Relaxed point defects in Ta4SiC2 (Cmcm)

Each is one defect in a periodic cell, named by the atoms that it adds and removes. Nearby atoms may have rearranged, and its site needn't be the most stable one. Unless it was free, the lattice is the bulk crystal's, which may come from another functional.

Sb in place of one Ta atom (C20SbSi10Ta39), relaxed in r2SCAN:
70
Lattice="-8.2077 -5.1995 0 16.4155 0 0 0 0 11.0099" pbc="T T T"
Ta -4.903 -5.195 0.01
Ta 4.903 -5.195 0.01
C 8.208 -1.407 0.532
C -1.667 -1.403 0.686
C 1.667 -1.403 0.686
C 4.946 -1.409 0.694
C 11.47 -1.409 0.694
Ta -3.298 -2.77 1.221
Ta 3.298 -2.77 1.221
Ta 6.572 -2.81 1.184
Ta 9.844 -2.81 1.184
Ta 0 -2.7 1.194
Si -4.91 -4.071 2.752
Si -1.56 -4.058 2.752
Si 1.56 -4.058 2.752
Si 4.91 -4.071 2.752
Si 8.208 -4.096 2.752
Sb 8.208 -1.025 2.752
Ta 1.676 -0.767 2.752
Ta 4.952 -0.754 2.752
Ta 11.463 -0.754 2.752
Ta 14.74 -0.767 2.752
Ta -3.298 -2.77 4.284
Ta 3.298 -2.77 4.284
Ta 6.572 -2.81 4.321
Ta 9.844 -2.81 4.321
Ta 0 -2.7 4.311
C -1.667 -1.403 4.819
C 1.667 -1.403 4.819
C 4.946 -1.409 4.81
C 11.47 -1.409 4.81
C 8.208 -1.407 4.973
Ta -4.903 -5.195 5.495
Ta 4.903 -5.195 5.495
Ta 0 -0.027 5.53
Ta 6.569 -0.038 5.673
Ta 9.846 -0.038 5.673
C -3.286 -3.763 6.184
C 0 -3.752 6.176
C 3.286 -3.763 6.184
C 6.546 -3.805 6.207
C 9.87 -3.805 6.207
Ta -1.656 -2.394 6.722
Ta 1.656 -2.394 6.722
Ta 4.929 -2.413 6.736
Ta 11.486 -2.413 6.736
Ta 8.208 -2.491 6.773
Ta -6.547 -4.451 8.257
Ta 6.547 -4.451 8.257
Ta -3.275 -4.407 8.257
Ta 3.275 -4.407 8.257
Ta 0 -4.346 8.257
Si 0 -1.124 8.257
Si 3.304 -1.117 8.257
Si 6.587 -1.093 8.257
Si 9.828 -1.093 8.257
Si 13.112 -1.117 8.257
Ta 8.208 -2.491 9.742
Ta -1.656 -2.394 9.793
Ta 1.656 -2.394 9.793
Ta 4.929 -2.413 9.779
Ta 11.486 -2.413 9.779
C -3.286 -3.763 10.331
C 0 -3.752 10.339
C 3.286 -3.763 10.331
C 6.546 -3.805 10.308
C 9.87 -3.805 10.308
Ta 6.569 -0.038 10.842
Ta 9.846 -0.038 10.842
Ta 0 -0.027 10.984

Sb in place of one Si atom (C20SbSi9Ta40), relaxed in r2SCAN:
70
Lattice="-8.2077 -5.1995 0 16.4155 0 0 0 0 11.0099" pbc="T T T"
C -1.643 -1.436 0.654
C 1.643 -1.436 0.654
C 4.901 -1.398 0.675
C 8.208 -1.404 0.692
C 11.515 -1.398 0.675
Ta -3.3 -2.809 1.198
Ta 0 -2.804 1.197
Ta 3.3 -2.809 1.198
Ta 6.511 -2.715 1.185
Ta 9.904 -2.715 1.185
Sb 8.208 -4.16 2.752
Si -4.955 -4.097 2.752
Si -1.649 -4.057 2.752
Si 1.649 -4.057 2.752
Si 4.955 -4.097 2.752
Ta 1.73 -0.959 2.752
Ta 14.685 -0.959 2.752
Ta 4.91 -0.758 2.752
Ta 11.505 -0.758 2.752
Ta 8.208 -0.745 2.752
Ta -3.3 -2.809 4.307
Ta 0 -2.804 4.308
Ta 3.3 -2.809 4.307
Ta 6.511 -2.715 4.32
Ta 9.904 -2.715 4.32
C 4.901 -1.398 4.83
C 8.208 -1.404 4.813
C 11.515 -1.398 4.83
C -1.643 -1.436 4.851
C 1.643 -1.436 4.851
Ta -1.643 -5.191 5.529
Ta 1.643 -5.191 5.529
Ta 3.274 -0.007 5.523
Ta 13.141 -0.007 5.523
Ta 0 -0.034 5.612
C -3.293 -3.778 6.206
C 0 -3.781 6.206
C 3.293 -3.778 6.206
C 6.566 -3.765 6.187
C 9.849 -3.765 6.187
Ta -1.643 -2.426 6.74
Ta 1.643 -2.426 6.74
Ta 4.92 -2.406 6.741
Ta 8.208 -2.399 6.722
Ta 11.496 -2.406 6.741
Ta -6.57 -4.392 8.257
Ta -3.29 -4.422 8.257
Ta 0 -4.426 8.257
Ta 3.29 -4.422 8.257
Ta 6.57 -4.392 8.257
Si 0 -1.096 8.257
Si 3.27 -1.1 8.257
Si 6.566 -1.108 8.257
Si 9.85 -1.108 8.257
Si 13.146 -1.1 8.257
Ta -1.643 -2.426 9.775
Ta 1.643 -2.426 9.775
Ta 4.92 -2.406 9.774
Ta 8.208 -2.399 9.793
Ta 11.496 -2.406 9.774
C -3.293 -3.778 10.309
C 0 -3.781 10.309
C 3.293 -3.778 10.309
C 6.566 -3.765 10.328
C 9.849 -3.765 10.328
Ta 0 -0.034 10.903
Ta -1.643 -5.191 10.986
Ta 1.643 -5.191 10.986
Ta 3.274 -0.007 10.992
Ta 13.141 -0.007 10.992

Sb in place of one C atom (C19SbSi10Ta40), relaxed in r2SCAN:
70
Lattice="-8.2077 -5.1995 0 16.4155 0 0 0 0 11.0099" pbc="T T T"
Ta 0.003 -0.032 0.007
C -1.623 -1.454 0.679
C 1.631 -1.455 0.679
C 4.93 -1.408 0.671
C 11.492 -1.408 0.669
Sb 8.214 -1.016 0.887
Ta 0.004 -2.862 1.156
Ta -3.307 -2.778 1.191
Ta 3.314 -2.778 1.193
Ta 6.447 -2.905 1.251
Ta 9.977 -2.907 1.251
Si 8.211 -4.109 2.719
Ta 1.646 -0.829 2.74
Ta 14.777 -0.83 2.74
Si -4.896 -4.143 2.793
Si 4.904 -4.144 2.792
Si -1.698 -3.987 2.774
Si 1.704 -3.989 2.776
Ta 4.983 -0.785 2.766
Ta 11.439 -0.785 2.764
Ta 8.208 -0.488 3.313
Ta 0.003 -2.8 4.319
Ta 6.588 -2.816 4.313
Ta 9.834 -2.815 4.313
Ta -3.317 -2.74 4.298
Ta 3.323 -2.741 4.298
C -1.642 -1.425 4.819
C 1.649 -1.425 4.819
C 4.959 -1.418 4.828
C 11.463 -1.417 4.827
C 8.211 -1.491 5.054
Ta -4.925 -5.192 5.469
Ta 4.932 -5.193 5.471
Ta 0.003 -0.049 5.535
Ta 6.526 -0.028 5.673
Ta 9.897 -0.027 5.671
C -3.294 -3.761 6.151
C 0.004 -3.755 6.214
C 3.301 -3.761 6.152
C 6.571 -3.817 6.204
C 9.852 -3.817 6.203
Ta -1.654 -2.401 6.721
Ta 1.661 -2.401 6.722
Ta 4.95 -2.431 6.723
Ta 11.473 -2.432 6.722
Ta 8.211 -2.509 6.817
Ta -3.313 -4.38 8.202
Ta 0.004 -4.393 8.247
Ta 3.32 -4.38 8.203
Si 0.004 -1.131 8.238
Si 3.319 -1.135 8.234
Si 6.557 -1.083 8.235
Si 9.866 -1.084 8.234
Si 13.103 -1.135 8.233
Ta -6.541 -4.479 8.263
Ta 6.549 -4.478 8.264
Ta 8.211 -2.488 9.708
Ta -1.653 -2.369 9.755
Ta 1.66 -2.369 9.756
Ta 4.962 -2.428 9.755
Ta 11.461 -2.428 9.754
C 0.003 -3.755 10.256
C 6.572 -3.81 10.323
C 9.851 -3.811 10.322
C -3.373 -3.702 10.275
C 3.381 -3.701 10.276
Ta -1.953 -5.155 10.636
Ta 1.961 -5.155 10.632
Ta 3.256 -0.021 11.003
Ta 13.167 -0.019 11.003
